Relaxed crystal structures

ZnAl2S4 (I-4), relaxed in HSE06:
{"group": "I-4", "cell": {"a": 5.341, "c": 10.333}, "sites": [["Zn", "2a", 0, 0, 0], ["Al", "2b", 0, 0, 0.5], ["Al", "2c", 0, 0.5, 0.25], ["S", "8g", 0.2564, 0.2591, 0.129]]}

MgAl2S4 (Cmcm), relaxed in r2SCAN:
{"group": "Cmcm", "cell": {"a": 9.447, "b": 9.2, "c": 7.367}, "sites": [["Mg", "4c", 0, 0.3391, 0.25], ["Al", "8e", 0.1581, 0, 0], ["S", "8f", 0, 0.1841, -0.0146], ["S", "8g", 0.2979, 0.0113, 0.25]]}

Mg2GeS4 (Cmcm), relaxed in r2SCAN:
{"group": "Cmcm", "cell": {"a": 9.209, "b": 8.499, "c": 8.646}, "sites": [["Ge", "4c", 0, 0.3367, 0.25], ["Mg", "8e", 0.1864, 0, 0], ["S", "8f", 0, 0.2105, 0.0264], ["S", "8g", 0.3058, -0.0089, 0.25]]}

MgAl2S4 (I-43d), relaxed in r2SCAN:
{"group": "I-43d", "cell": {"a": 13.207}, "sites": [["Mg", "12a", 0.375, 0, 0.25], ["Al", "24d", 0.1242, 0, 0.25], ["S", "48e", 0.2397, 0.0066, 0.1242]]}

CdAl2S4 (Cmcm), relaxed in r2SCAN:
{"group": "Cmcm", "cell": {"a": 9.476, "b": 9.411, "c": 7.381}, "sites": [["Cd", "4c", 0, 0.3401, 0.25], ["Al", "8e", 0.1575, 0, 0], ["S", "8f", 0, 0.18, -0.0217], ["S", "8g", 0.2959, 0.0203, 0.25]]}

MgAl2S4 (Imma), relaxed in r2SCAN:
{"group": "Imma", "cell": {"a": 9.455, "b": 7.394, "c": 9.283}, "sites": [["Mg", "4e", 0, 0.25, 0.3279], ["Al", "8f", 0.1577, 0, 0], ["S", "8h", 0, -0.0206, 0.1824], ["S", "8i", 0.2965, 0.25, 0.0047]]}

MgB2S4 (Imma), relaxed in r2SCAN:
{"group": "Imma", "cell": {"a": 8.671, "b": 6.434, "c": 9.286}, "sites": [["Mg", "4e", 0, 0.25, 0.3332], ["B", "8f", 0.1493, 0, 0], ["S", "8h", 0, -0.0157, 0.1515], ["S", "8i", 0.2819, 0.25, -0.0035]]}

CdAl2S4 (Imma), relaxed in r2SCAN:
{"group": "Imma", "cell": {"a": 9.48, "b": 7.422, "c": 9.599}, "sites": [["Cd", "4e", 0, 0.25, 0.3267], ["Al", "8f", 0.1574, 0, 0], ["S", "8h", 0, -0.0251, 0.1764], ["S", "8i", 0.2953, 0.25, -0.001]]}

CdAl2S4 (Pc), relaxed in r2SCAN:
{"group": "Pn", "cell": {"a": 7.855, "b": 6.498, "c": 6.247, "beta": 89.87}, "sites": [["Cd", "2a", 0, 0.8316, 0], ["Al", "2a", 0.4954, 0.8192, 0.0023], ["Al", "2a", 0.2468, 0.3245, -0.0009], ["S", "2a", -0.0119, 0.844, 0.4085], ["S", "2a", 0.5016, 0.7982, 0.3642], ["S", "2a", 0.2281, 0.3312, 0.3606], ["S", "2a", 0.7678, 0.3511, 0.3701]]}
